Relaxed surfaces of PtCuPd (P-3m1)

Miller indices refer to the conventional cell with roughly a = 2.7 Å, c = 13.1 Å. A slab's termination, or an adsorbate's site, needn't be the most stable one. Unless it was free, the lattice is the bulk crystal's, which may come from another functional.

A (0001) slab with O added as an adsorbate (Cu8OPd8Pt8), relaxed in r2SCAN with the first 16 atoms held:
25
Lattice="5.4533 0 0 -2.7267 4.7227 0 0 0 25.0189" pbc="T T F"
Pt 0 0 5.889
Pt 2.727 0 5.889
Pt -1.363 2.361 5.889
Pt 1.363 2.361 5.889
Pd 1.363 0.787 8.23
Pd 4.09 0.787 8.23
Pd 0 3.148 8.23
Pd 2.727 3.148 8.23
Cu 0 1.574 10.307
Cu 2.727 1.574 10.307
Cu -1.363 3.936 10.307
Cu 1.363 3.936 10.307
Pt 0 0 12.43
Pt 2.727 0 12.43
Pt -1.363 2.361 12.43
Pt 1.363 2.361 12.43
Cu 1.372 0.792 14.56
Cu 4.081 0.792 14.56
Cu 0 3.148 14.556
Cu 2.727 3.138 14.56
Pd 0 1.631 16.65
Pd 2.727 1.574 16.635
Pd -1.314 3.907 16.65
Pd 1.314 3.907 16.65
O 0 0 17.779

A (0001) slab with O added as an adsorbate (Cu8OPd8Pt8), relaxed in r2SCAN with the first 16 atoms held:
25
Lattice="5.4533 0 0 -2.7267 4.7227 0 0 0 25.0189" pbc="T T F"
Pd 0 1.574 5.893
Pd 2.727 1.574 5.893
Pd -1.363 3.936 5.893
Pd 1.363 3.936 5.893
Cu 1.363 0.787 7.962
Cu 4.09 0.787 7.962
Cu 0 3.148 7.962
Cu 2.727 3.148 7.962
Pt 0 0 10.089
Pt 2.727 0 10.089
Pt -1.363 2.361 10.089
Pt 1.363 2.361 10.089
Cu 0 1.574 12.212
Cu 2.727 1.574 12.212
Cu -1.363 3.936 12.212
Cu 1.363 3.936 12.212
Pd 1.363 0.781 14.265
Pd -0.005 3.152 14.265
Pd 2.732 3.152 14.265
Pd 4.09 0.787 14.367
Pt 1.364 2.362 16.552
Pt 2.79 0.037 16.706
Pt 5.389 0.036 16.707
Pt 4.089 2.288 16.707
O -1.363 3.936 17.853

A (0001) slab with O added as an adsorbate (Cu8OPd8Pt8), relaxed in r2SCAN with the first 16 atoms held:
25
Lattice="5.4533 0 0 -2.7267 4.7227 0 0 0 25.0189" pbc="T T F"
Pt 0 0 5.889
Pt 2.727 0 5.889
Pt -1.363 2.361 5.889
Pt 1.363 2.361 5.889
Pd 1.363 0.787 8.23
Pd 4.09 0.787 8.23
Pd 0 3.148 8.23
Pd 2.727 3.148 8.23
Cu 0 1.574 10.307
Cu 2.727 1.574 10.307
Cu -1.363 3.936 10.307
Cu 1.363 3.936 10.307
Pt 0 0 12.43
Pt 2.727 0 12.43
Pt -1.363 2.361 12.43
Pt 1.363 2.361 12.43
Cu 1.363 0.787 14.559
Cu 4.09 0.819 14.559
Cu -0.027 3.133 14.559
Cu 2.754 3.133 14.559
Pd 1.363 3.936 16.597
Pd -0.048 1.602 16.675
Pd 2.774 1.602 16.675
Pd -1.363 3.88 16.675
O 1.363 0.787 17.807

A (0001) slab with OH added as an adsorbate (Cu8HOPd8Pt8), relaxed in r2SCAN with the first 16 atoms held:
26
Lattice="5.4533 0 0 -2.7267 4.7227 0 0 0 25.0189" pbc="T T F"
Pt 0 0 5.889
Pt 2.727 0 5.889
Pt -1.363 2.361 5.889
Pt 1.363 2.361 5.889
Pd 1.363 0.787 8.23
Pd 4.09 0.787 8.23
Pd 0 3.148 8.23
Pd 2.727 3.148 8.23
Cu 0 1.574 10.307
Cu 2.727 1.574 10.307
Cu -1.363 3.936 10.307
Cu 1.363 3.936 10.307
Pt 0 0 12.43
Pt 2.727 0 12.43
Pt -1.363 2.361 12.43
Pt 1.363 2.361 12.43
Cu 1.352 0.807 14.547
Cu 2.704 3.149 14.547
Cu 4.093 0.785 14.568
Cu 0.028 3.132 14.574
Pd 2.703 1.588 16.604
Pd -1.38 3.945 16.575
Pd -0.012 1.619 16.667
Pd 1.318 3.923 16.667
O 5.045 0.235 18.258
H 4.372 0.624 18.832

A (0001) slab with OH added as an adsorbate (Cu8HOPd8Pt8, net moment 0.8 μB), relaxed in r2SCAN with the first 16 atoms held:
26
Lattice="5.4533 0 0 -2.7267 4.7227 0 0 0 25.0189" pbc="T T F"
Pt 0 0 5.889
Pt 2.727 0 5.889
Pt -1.363 2.361 5.889
Pt 1.363 2.361 5.889
Pd 1.363 0.787 8.23
Pd 4.09 0.787 8.23
Pd 0 3.148 8.23
Pd 2.727 3.148 8.23
Cu 0 1.574 10.307
Cu 2.727 1.574 10.307
Cu -1.363 3.936 10.307
Cu 1.363 3.936 10.307
Pt 0 0 12.43
Pt 2.727 0 12.43
Pt -1.363 2.361 12.43
Pt 1.363 2.361 12.43
Cu 1.363 0.787 14.553
Cu 4.09 0.787 14.553
Cu 0 3.148 14.575
Cu 2.727 3.149 14.553
Pd 0 1.612 16.63
Pd 2.727 1.574 16.603
Pd -1.331 3.917 16.63
Pd 1.331 3.917 16.63
O 0 0 18.1
H 0 0 19.061

A (0001) slab with OH added as an adsorbate (Cu8HOPd8Pt8, net moment 0.8 μB), relaxed in r2SCAN with the first 16 atoms held:
26
Lattice="5.4533 0 0 -2.7267 4.7227 0 0 0 25.0189" pbc="T T F"
Pt 0 0 5.889
Pt 2.727 0 5.889
Pt -1.363 2.361 5.889
Pt 1.363 2.361 5.889
Pd 1.363 0.787 8.23
Pd 4.09 0.787 8.23
Pd 0 3.148 8.23
Pd 2.727 3.148 8.23
Cu 0 1.574 10.307
Cu 2.727 1.574 10.307
Cu -1.363 3.936 10.307
Cu 1.363 3.936 10.307
Pt 0 0 12.43
Pt 2.727 0 12.43
Pt -1.363 2.361 12.43
Pt 1.363 2.361 12.43
Cu 1.363 0.787 14.553
Cu 4.09 0.83 14.558
Cu -0.037 3.127 14.558
Cu 2.764 3.127 14.558
Pd -0.02 1.586 16.641
Pd 2.746 1.586 16.641
Pd -1.363 3.913 16.641
Pd 1.363 3.936 16.578
O 1.363 0.787 18.163
H 1.363 0.787 19.124
